Relaxed structures: F-43m TiNiSn(110) on Pm-3m BaSnO3(100)

2 cells of TiNiSn(110) on 3 of BaSnO3(100), with [1-10] along [010]; the film is strained by +5.0% and −1.1% in the plane and −1.1% along its normal. The learned potential PET-MAD placed the film on the substrate, for up to three pairs of terminations. DFT then relaxed up to 6 Å on each side of the interface, with the rest of the substrate held and the rest of the film rigid, and the same atoms of each slab alone.

The interface (15 Ba, 22 Ni, 45 O, 37 Sn and 22 Ti atoms), relaxed in r2SCAN+rVV10:
141
Lattice="4.1233 0 0 0 12.3698 0 0 0 56" pbc="T T F"
O 2.059 2.06 7.158
O 2.059 6.183 7.158
O 2.059 10.307 7.158
Ba 0.001 -0.001 7.282
Ba 0.001 4.122 7.282
Ba 0.001 8.245 7.282
O 0 2.06 9.218
Sn 2.061 2.059 9.197
O 2.062 4.122 9.219
O 0 6.183 9.218
Sn 2.061 6.183 9.197
O 2.062 8.245 9.219
O 0 10.306 9.218
Sn 2.061 10.306 9.197
O 2.062 12.368 9.219
O 2.061 2.062 11.268
Ba 4.121 4.12 11.297
O 2.061 6.185 11.268
Ba 4.121 8.244 11.297
O 2.061 10.309 11.268
Ba 4.121 12.367 11.297
O 2.062 0 13.331
O 0 2.062 13.331
Sn 2.062 2.062 13.331
O 2.062 4.123 13.331
O 0 6.185 13.331
Sn 2.062 6.185 13.331
O 2.062 8.246 13.331
O 0 10.308 13.331
Sn 2.062 10.308 13.331
Ba 0 0 15.393
O 2.062 2.062 15.393
Ba 0 4.123 15.393
O 2.062 6.185 15.393
Ba 0 8.246 15.393
O 2.062 10.308 15.393
O 2.062 0 17.454
O 0 2.062 17.454
Sn 2.062 2.062 17.454
O 2.062 4.123 17.454
O 0 6.185 17.454
Sn 2.062 6.185 17.454
O 2.062 8.246 17.454
O 0 10.308 17.454
Sn 2.062 10.308 17.454
Ba 0 0 19.516
O 2.062 2.062 19.516
Ba 0 4.123 19.516
O 2.062 6.185 19.516
Ba 0 8.246 19.516
O 2.062 10.308 19.516
O 2.031 0.002 21.543
O 2.063 4.134 21.546
O 0.012 2.039 21.564
Sn 2.071 2.058 21.585
Sn 2.061 6.191 21.599
O 4.122 6.196 21.614
O 2.041 8.225 21.559
Sn 2.035 10.294 21.573
O 4.099 10.297 21.557
Ba 0.037 4.088 23.499
Ba 4.037 12.318 23.493
Ba 4.063 8.331 23.606
O 2.04 10.252 23.615
O 2.167 2.187 23.679
O 2.09 6.088 23.737
O 1.825 12.263 25.147
O 1.918 8.37 25.394
O 0.032 5.569 25.684
Sn 2.06 6.447 25.801
Sn 2.243 1.767 25.856
O 0.401 2.785 25.888
Sn 1.919 10.39 25.91
O 3.979 9.943 26.165
Ti 0.149 4.233 27.036
O 2.416 4.042 27.148
Ti 3.939 10.329 28.041
Ni 2.003 5.66 28.189
Ni 1.829 11.66 28.244
Sn 3.878 0.8 28.324
Sn 4.048 6.907 28.547
Sn 1.879 4.041 30.214
Ti 1.855 1.003 30.279
Ni 3.941 2.468 30.261
Ni 3.987 8.688 30.265
Sn 1.907 10.225 30.283
Ti 1.958 7.215 30.368
Sn 3.946 0.961 32.33
Ti 3.953 4.043 32.285
Ni 1.91 5.605 32.308
Ti 3.963 10.256 32.327
Ni 1.89 11.793 32.333
Sn 3.983 7.133 32.357
Ti 1.899 0.968 34.377
Ni 3.96 2.514 34.377
Sn 1.899 4.06 34.377
Ti 1.899 7.153 34.377
Ni 3.96 8.699 34.377
Sn 1.899 10.245 34.377
Sn 3.96 0.968 36.437
Ti 3.96 4.06 36.437
Ni 1.899 5.606 36.437
Sn 3.96 7.153 36.437
Ti 3.96 10.245 36.437
Ni 1.899 11.791 36.437
Ti 1.899 0.968 38.498
Ni 3.96 2.514 38.498
Sn 1.899 4.06 38.498
Ti 1.899 7.153 38.498
Ni 3.96 8.699 38.498
Sn 1.899 10.245 38.498
Sn 3.96 0.968 40.559
Ti 3.96 4.06 40.559
Ni 1.899 5.606 40.559
Sn 3.96 7.153 40.559
Ti 3.96 10.245 40.559
Ni 1.899 11.791 40.559
Ti 1.899 0.968 42.62
Ni 3.96 2.514 42.62
Sn 1.899 4.06 42.62
Ti 1.899 7.153 42.62
Ni 3.96 8.699 42.62
Sn 1.899 10.245 42.62
Sn 3.96 0.971 44.681
Ti 3.96 4.062 44.656
Ni 1.901 5.611 44.654
Sn 3.96 7.155 44.681
Ti 3.96 10.247 44.656
Ni 1.901 11.796 44.654
Ni 3.961 2.525 46.748
Sn 1.897 4.046 46.687
Ni 3.961 8.71 46.748
Sn 1.897 10.231 46.687
Ti 1.9 0.982 46.754
Ti 1.9 7.167 46.754
Ni 1.899 5.658 48.629
Ni 1.899 11.843 48.629
Ti 3.959 4.192 48.65
Ti 3.959 10.377 48.65
Sn 3.959 0.98 48.881
Sn 3.959 7.165 48.881

The strained slab of F-43m TiNiSn(110) alone (22 Ni, 22 Sn and 22 Ti atoms), relaxed in r2SCAN+rVV10:
66
Lattice="4.1233 0 0 0 12.3698 0 0 0 34.56" pbc="T T F"
Sn 3.896 0.897 6.884
Sn 3.896 7.082 6.884
Ti 3.896 4.06 7.112
Ti 3.896 10.245 7.112
Ni 1.834 5.507 7.159
Ni 1.834 11.692 7.159
Ti 1.834 0.873 9.014
Ni 3.896 2.454 9.016
Ti 1.834 7.058 9.014
Ni 3.896 8.639 9.016
Sn 1.834 3.94 9.101
Sn 1.834 10.125 9.101
Sn 3.896 0.888 11.088
Ti 3.896 3.992 11.114
Ni 1.834 5.521 11.12
Sn 3.896 7.073 11.088
Ti 3.896 10.177 11.114
Ni 1.834 11.706 11.12
Ti 1.834 0.877 13.158
Ni 3.896 2.423 13.158
Sn 1.834 3.969 13.158
Ti 1.834 7.062 13.158
Ni 3.896 8.608 13.158
Sn 1.834 10.154 13.158
Sn 3.896 0.877 15.219
Ti 3.896 3.969 15.219
Ni 1.834 5.516 15.219
Sn 3.896 7.062 15.219
Ti 3.896 10.154 15.219
Ni 1.834 11.701 15.219
Ti 1.834 0.877 17.28
Ni 3.896 2.423 17.28
Sn 1.834 3.969 17.28
Ti 1.834 7.062 17.28
Ni 3.896 8.608 17.28
Sn 1.834 10.154 17.28
Sn 3.896 0.877 19.34
Ti 3.896 3.969 19.34
Ni 1.834 5.516 19.34
Sn 3.896 7.062 19.34
Ti 3.896 10.154 19.34
Ni 1.834 11.701 19.34
Ti 1.834 0.877 21.401
Ni 3.896 2.423 21.401
Sn 1.834 3.969 21.401
Ti 1.834 7.062 21.401
Ni 3.896 8.608 21.401
Sn 1.834 10.154 21.401
Ti 3.895 3.971 23.437
Ni 1.837 5.52 23.436
Ti 3.895 10.156 23.437
Ni 1.837 11.705 23.436
Sn 3.896 0.88 23.463
Sn 3.896 7.065 23.463
Ti 1.836 0.891 25.536
Ni 3.897 2.434 25.529
Sn 1.833 3.955 25.468
Ti 1.836 7.076 25.536
Ni 3.897 8.619 25.529
Sn 1.833 10.14 25.468
Ti 3.895 4.101 27.432
Ni 1.835 5.567 27.41
Ti 3.895 10.286 27.432
Ni 1.835 11.752 27.41
Sn 3.894 0.889 27.662
Sn 3.894 7.074 27.662

The interface (15 Ba, 22 Ni, 45 O, 37 Sn and 22 Ti atoms), relaxed in r2SCAN+rVV10:
141
Lattice="4.1233 0 0 0 12.3698 0 0 0 56" pbc="T T F"
Sn 2.06 2.06 7.214
O 4.122 2.059 7.196
O 2.064 4.122 7.196
Sn 2.06 6.184 7.214
O 4.122 6.182 7.196
O 2.064 8.245 7.196
Sn 2.06 10.307 7.214
O 4.122 10.306 7.196
O 2.064 12.368 7.196
O 2.062 2.061 9.241
Ba 4.122 4.12 9.187
O 2.062 6.184 9.241
Ba 4.122 8.243 9.187
O 2.062 10.307 9.241
Ba 4.122 12.366 9.187
O 0.001 2.061 11.297
Sn 2.062 2.06 11.302
O 2.064 4.122 11.297
O 0.001 6.185 11.297
Sn 2.062 6.183 11.302
O 2.064 8.245 11.297
O 0.001 10.308 11.297
Sn 2.062 10.306 11.302
O 2.064 12.368 11.297
Ba 0 0 13.357
O 2.062 2.062 13.357
Ba 0 4.123 13.357
O 2.062 6.185 13.357
Ba 0 8.246 13.357
O 2.062 10.308 13.357
O 2.062 0 15.419
O 0 2.062 15.419
Sn 2.062 2.062 15.419
O 2.062 4.123 15.419
O 0 6.185 15.419
Sn 2.062 6.185 15.419
O 2.062 8.246 15.419
O 0 10.308 15.419
Sn 2.062 10.308 15.419
Ba 0 0 17.48
O 2.062 2.062 17.48
Ba 0 4.123 17.48
O 2.062 6.185 17.48
Ba 0 8.246 17.48
O 2.062 10.308 17.48
O 2.062 0 19.542
O 0 2.062 19.542
Sn 2.062 2.062 19.542
O 2.062 4.123 19.542
O 0 6.185 19.542
Sn 2.062 6.185 19.542
O 2.062 8.246 19.542
O 0 10.308 19.542
Sn 2.062 10.308 19.542
Ba 0 0.005 21.577
O 2.062 1.973 21.612
Ba 0 4.153 21.555
O 2.062 6.177 21.583
Ba 0 8.211 21.591
O 2.062 10.397 21.655
Sn 2.062 2.103 23.643
O 2.062 4.092 23.578
O 0 6.161 23.558
Sn 2.062 6.175 23.643
O 2.062 8.228 23.613
Sn 2.062 10.289 23.719
O 0 2.096 23.837
O 2.062 0.105 23.958
O 0 10.353 24.091
Ba 0 4.242 25.647
O 2.062 6.059 25.646
Ba 0 0.211 25.819
Ba 0 7.953 25.8
O 2.062 2.37 26.347
O 2.062 8.712 27.123
Ti 2.062 2.485 28.185
Ni 0 4 28.634
Sn 2.062 5.426 28.64
Sn 2.062 11.961 28.588
Ti 2.062 9.117 28.798
Ni 0 10.426 28.885
Sn 0 2.476 30.59
Ti 0 5.608 30.603
Ni 2.062 7.102 30.581
Ni 2.062 0.987 30.717
Sn 0 8.622 30.716
Ti 0 11.839 30.691
Ti 2.062 2.508 32.675
Ni 0 4.054 32.674
Sn 2.062 5.59 32.685
Ti 2.062 8.694 32.718
Ni 0 10.224 32.729
Sn 2.062 11.774 32.722
Ni 2.062 0.957 34.754
Sn 0 2.503 34.754
Ti 0 5.595 34.754
Ni 2.062 7.141 34.754
Sn 0 8.688 34.754
Ti 0 11.78 34.754
Ti 2.062 2.503 36.814
Ni 0 4.049 36.814
Sn 2.062 5.595 36.814
Ti 2.062 8.688 36.814
Ni 0 10.234 36.814
Sn 2.062 11.78 36.814
Ni 2.062 0.957 38.875
Sn 0 2.503 38.875
Ti 0 5.595 38.875
Ni 2.062 7.141 38.875
Sn 0 8.688 38.875
Ti 0 11.78 38.875
Ti 2.062 2.503 40.936
Ni 0 4.049 40.936
Sn 2.062 5.595 40.936
Ti 2.062 8.688 40.936
Ni 0 10.234 40.936
Sn 2.062 11.78 40.936
Ni 2.062 0.957 42.997
Sn 0 2.503 42.997
Ti 0 5.595 42.997
Ni 2.062 7.141 42.997
Sn 0 8.688 42.997
Ti 0 11.78 42.997
Ti 2.061 2.504 45.033
Ni 0.002 4.053 45.031
Ti 2.061 8.689 45.033
Ni 0.002 10.238 45.031
Sn 2.062 5.598 45.058
Sn 2.062 11.783 45.058
Ni 2.062 0.968 47.125
Sn 4.122 2.488 47.064
Ti 0.002 5.609 47.131
Ni 2.062 7.153 47.125
Sn 4.122 8.673 47.064
Ti 0.002 11.794 47.131
Ti 2.06 2.634 49.027
Ni 0 4.1 49.006
Ti 2.06 8.819 49.027
Ni 0 10.285 49.006
Sn 2.06 5.607 49.258
Sn 2.06 11.792 49.258
